Relaxed structures: Cd2Hg2ZnSe5

In Cd2Hg2ZnSe5, every Cd atom was replaced by Mg, Sn or Pb. Each began in the structure of Cd2Hg2ZnSe5, and the atoms and the lattice relaxed within its symmetry.

Cd2Hg2ZnSe5 (I-4m2), relaxed in r2SCAN (VASP):
{"group": "I-4m2", "cell": {"a": 4.275, "c": 30.518}, "sites": [["Cd", "4e", 0, 0, 0.4061], ["Hg", "4e", 0, 0, 0.1976], ["Se", "2c", 0, 0.5, 0.25], ["Se", "4f", 0, 0.5, 0.0423], ["Se", "4f", 0, 0.5, 0.6451], ["Zn", "2a", 0, 0, 0]]}

Mg2Hg2ZnSe5 (I-4m2), relaxed in PBEsol (VASP):
{"group": "I-4m2", "cell": {"a": 4.222, "c": 29.715}, "sites": [["Hg", "4e", 0, 0, 0.1963], ["Mg", "4e", 0, 0, 0.4065], ["Se", "2c", 0, 0.5, 0.25], ["Se", "4f", 0, 0.5, 0.0441], ["Se", "4f", 0, 0.5, 0.6424], ["Zn", "2a", 0, 0, 0]]}

Sn2Hg2ZnSe5 (I-4m2), unstable to distortion according to a learned potential, relaxed in PBEsol (VASP):
{"group": "I-4m2", "cell": {"a": 4.317, "c": 32.713}, "sites": [["Hg", "4e", 0, 0, 0.2027], ["Se", "2c", 0, 0.5, 0.25], ["Se", "4f", 0, 0.5, 0.0382], ["Se", "4f", 0, 0.5, 0.6546], ["Sn", "4e", 0, 0, 0.4028], ["Zn", "2a", 0, 0, 0]]}

Pb2Hg2ZnSe5 (I-4m2), unstable to distortion according to a learned potential, relaxed in PBEsol (VASP):
{"group": "I-4m2", "cell": {"a": 4.365, "c": 32.642}, "sites": [["Hg", "4e", 0, 0, 0.2034], ["Pb", "4e", 0, 0, 0.4025], ["Se", "2c", 0, 0.5, 0.25], ["Se", "4f", 0, 0.5, 0.0374], ["Se", "4f", 0, 0.5, 0.6565], ["Zn", "2a", 0, 0, 0]]}

Pb2Hg2ZnSe5 (I-4m2), held on the lattice of Cd2Hg2ZnSe5, relaxed in r2SCAN (VASP):
{"group": "I-4m2", "cell": {"a": 4.275, "c": 30.518}, "sites": [["Hg", "4e", 0, 0, 0.2033], ["Pb", "4e", 0, 0, 0.4033], ["Se", "2c", 0, 0.5, 0.25], ["Se", "4f", 0, 0.5, 0.036], ["Se", "4f", 0, 0.5, 0.6564], ["Zn", "2a", 0, 0, 0]]}

Pb2Hg2ZnSe5 (I-4m2), held on the lattice of Cd2Hg2ZnSe5, relaxed in PBEsol (VASP):
{"group": "I-4m2", "cell": {"a": 4.252, "c": 30.21}, "sites": [["Hg", "4e", 0, 0, 0.2032], ["Pb", "4e", 0, 0, 0.4034], ["Se", "2c", 0, 0.5, 0.25], ["Se", "4f", 0, 0.5, 0.0359], ["Se", "4f", 0, 0.5, 0.6563], ["Zn", "2a", 0, 0, 0]]}
